Relaxed structures from a DFT study of HF adsorbed on Ge(111), with one Cl on each top Ge atom

They can include metastable forms and reference structures, such as a clean host or a free molecule. Learned potentials proposed many of the starting structures, and made any amorphous part.

A slab (Cl9FGe54H10), relaxed in r2SCAN+rVV10 with the first 27 atoms held:
74
Lattice="11.9997 0 0 -5.9999 10.3921 0 0 0 28" pbc="T T F"
H 0 0 5
H 4 0 5
H 8 0 5
H -2 3.464 5
H 2 3.464 5
H 6 3.464 5
H -4 6.928 5
H 0 6.928 5
H 4 6.928 5
Ge 0 0 6.541
Ge 4 0 6.541
Ge 8 0 6.541
Ge -2 3.464 6.541
Ge 2 3.464 6.541
Ge 6 3.464 6.541
Ge -4 6.928 6.541
Ge 0 6.928 6.541
Ge 4 6.928 6.541
Ge 0 2.309 7.357
Ge 4 2.309 7.357
Ge 8 2.309 7.357
Ge -2 5.773 7.357
Ge 2 5.773 7.357
Ge 6 5.773 7.357
Ge -4 9.237 7.357
Ge 0 9.237 7.357
Ge 4 9.237 7.357
Ge 0.003 2.307 9.793
Ge 4.001 2.305 9.794
Ge 8.001 2.307 9.793
Ge -1.998 5.771 9.794
Ge 2.002 5.77 9.793
Ge 6.002 5.77 9.793
Ge -3.997 9.235 9.794
Ge 0.002 9.235 9.794
Ge 4.002 9.236 9.792
Ge 2.002 1.151 10.618
Ge 6.003 1.151 10.615
Ge 10.004 1.153 10.611
Ge 0.003 4.615 10.615
Ge 4.003 4.614 10.614
Ge 8.004 4.615 10.615
Ge -1.996 8.079 10.616
Ge 2.004 8.079 10.611
Ge 6.003 8.079 10.611
Ge 2.005 1.152 13.068
Ge 6.002 1.153 13.064
Ge 10.004 1.153 13.058
Ge 0.004 4.615 13.064
Ge 4.004 4.612 13.064
Ge 8.005 4.614 13.064
Ge -1.996 8.08 13.065
Ge 1.998 8.082 13.059
Ge 6.009 8.081 13.059
Ge -1.994 3.459 13.844
Ge 2.004 3.461 13.845
Ge 6.007 3.46 13.844
Ge -3.993 6.922 13.843
Ge 0.005 6.922 13.843
Ge 4.005 6.927 13.824
Ge -5.997 10.388 13.839
Ge -1.994 10.387 13.846
Ge 2.006 10.39 13.836
Cl -1.991 3.447 15.996
Cl 2.009 3.455 15.998
Cl 6.012 3.453 15.996
Cl 0.018 6.923 15.996
Cl 4.007 6.898 15.993
Cl 8 6.923 15.996
Cl -1.988 10.383 15.998
Cl 2.029 10.369 15.993
Cl 5.974 10.36 15.996
H 3.89 8.917 17.451
F 3.908 9.138 18.35

A slab (Cl9FGe54H10), relaxed in r2SCAN+rVV10 with the first 27 atoms held:
74
Lattice="11.9997 0 0 -5.9999 10.3921 0 0 0 28" pbc="T T F"
H 0 0 5
H 4 0 5
H 8 0 5
H -2 3.464 5
H 2 3.464 5
H 6 3.464 5
H -4 6.928 5
H 0 6.928 5
H 4 6.928 5
Ge 0 0 6.541
Ge 4 0 6.541
Ge 8 0 6.541
Ge -2 3.464 6.541
Ge 2 3.464 6.541
Ge 6 3.464 6.541
Ge -4 6.928 6.541
Ge 0 6.928 6.541
Ge 4 6.928 6.541
Ge 0 2.309 7.357
Ge 4 2.309 7.357
Ge 8 2.309 7.357
Ge -2 5.773 7.357
Ge 2 5.773 7.357
Ge 6 5.773 7.357
Ge -4 9.237 7.357
Ge 0 9.237 7.357
Ge 4 9.237 7.357
Ge 0.003 2.308 9.792
Ge 4.003 2.308 9.793
Ge 8.002 2.308 9.793
Ge -1.997 5.772 9.793
Ge 2.003 5.772 9.793
Ge 6.003 5.77 9.792
Ge -3.996 9.236 9.792
Ge 0.003 9.236 9.793
Ge 4.002 9.236 9.792
Ge 2.004 1.153 10.613
Ge 6.004 1.152 10.616
Ge 10.005 1.153 10.613
Ge 0.005 4.616 10.613
Ge 4.004 4.617 10.613
Ge 8.005 4.617 10.613
Ge -1.995 8.08 10.613
Ge 2.004 8.08 10.613
Ge 6.004 8.08 10.605
Ge 2.008 1.153 13.061
Ge 6.006 1.151 13.064
Ge 10.004 1.153 13.061
Ge 0.006 4.616 13.06
Ge 4.006 4.613 13.061
Ge 8.005 4.614 13.061
Ge -1.993 8.081 13.061
Ge 2.005 8.081 13.061
Ge 6.006 8.08 13.05
Ge -1.991 3.461 13.84
Ge 2.006 3.461 13.84
Ge 6.007 3.46 13.842
Ge -3.994 6.925 13.83
Ge 0.008 6.923 13.84
Ge 4.009 6.925 13.83
Ge -5.992 10.388 13.828
Ge -1.993 10.388 13.842
Ge 2.008 10.388 13.842
Cl -1.988 3.46 15.993
Cl 2.012 3.46 15.993
Cl 6.011 3.461 15.994
Cl -3.998 6.926 15.991
Cl 0.012 6.922 15.992
Cl 4.019 6.925 15.991
Cl -5.988 10.375 15.989
Cl -1.993 10.384 15.994
Cl 2.018 10.383 15.994
H 6.005 8.068 17.42
F 6.012 8.083 18.345

A slab (Cl9FGe54H10), relaxed in r2SCAN+rVV10 with the first 27 atoms held:
74
Lattice="11.9997 0 0 -5.9999 10.3921 0 0 0 28" pbc="T T F"
H 0 0 5
H 4 0 5
H 8 0 5
H -2 3.464 5
H 2 3.464 5
H 6 3.464 5
H -4 6.928 5
H 0 6.928 5
H 4 6.928 5
Ge 0 0 6.541
Ge 4 0 6.541
Ge 8 0 6.541
Ge -2 3.464 6.541
Ge 2 3.464 6.541
Ge 6 3.464 6.541
Ge -4 6.928 6.541
Ge 0 6.928 6.541
Ge 4 6.928 6.541
Ge 0 2.309 7.357
Ge 4 2.309 7.357
Ge 8 2.309 7.357
Ge -2 5.773 7.357
Ge 2 5.773 7.357
Ge 6 5.773 7.357
Ge -4 9.237 7.357
Ge 0 9.237 7.357
Ge 4 9.237 7.357
Ge 0.003 2.307 9.793
Ge 4.002 2.307 9.794
Ge 8.002 2.307 9.793
Ge -1.998 5.771 9.793
Ge 2.002 5.77 9.793
Ge 6.002 5.771 9.793
Ge -3.997 9.236 9.794
Ge 0.002 9.236 9.793
Ge 4.004 9.236 9.793
Ge 2.004 1.152 10.617
Ge 6.004 1.152 10.615
Ge 10.004 1.152 10.614
Ge 0.003 4.615 10.614
Ge 4.004 4.615 10.614
Ge 8.004 4.616 10.614
Ge -1.996 8.079 10.614
Ge 2.005 8.079 10.607
Ge 6.004 8.08 10.614
Ge 2.005 1.151 13.066
Ge 6.002 1.152 13.063
Ge 10.006 1.152 13.062
Ge 0.004 4.613 13.062
Ge 4.004 4.613 13.063
Ge 8.004 4.615 13.062
Ge -1.998 8.081 13.063
Ge 2 8.082 13.053
Ge 6.006 8.081 13.063
Ge -1.995 3.46 13.842
Ge 2.005 3.46 13.844
Ge 6.007 3.461 13.842
Ge -3.995 6.922 13.842
Ge 0.004 6.923 13.834
Ge 4.001 6.926 13.828
Ge -5.995 10.389 13.844
Ge -1.994 10.388 13.845
Ge 2.006 10.389 13.835
Cl -1.99 3.457 15.994
Cl 2.01 3.466 15.996
Cl 6.011 3.458 15.995
Cl -3.99 6.921 15.995
Cl 0.024 6.928 15.991
Cl 4.012 6.921 15.995
Cl -1.985 10.382 15.997
Cl 2.012 10.365 15.993
Cl 6.003 10.382 15.997
H 2.189 7.953 17.436
F 1.998 8.044 18.337
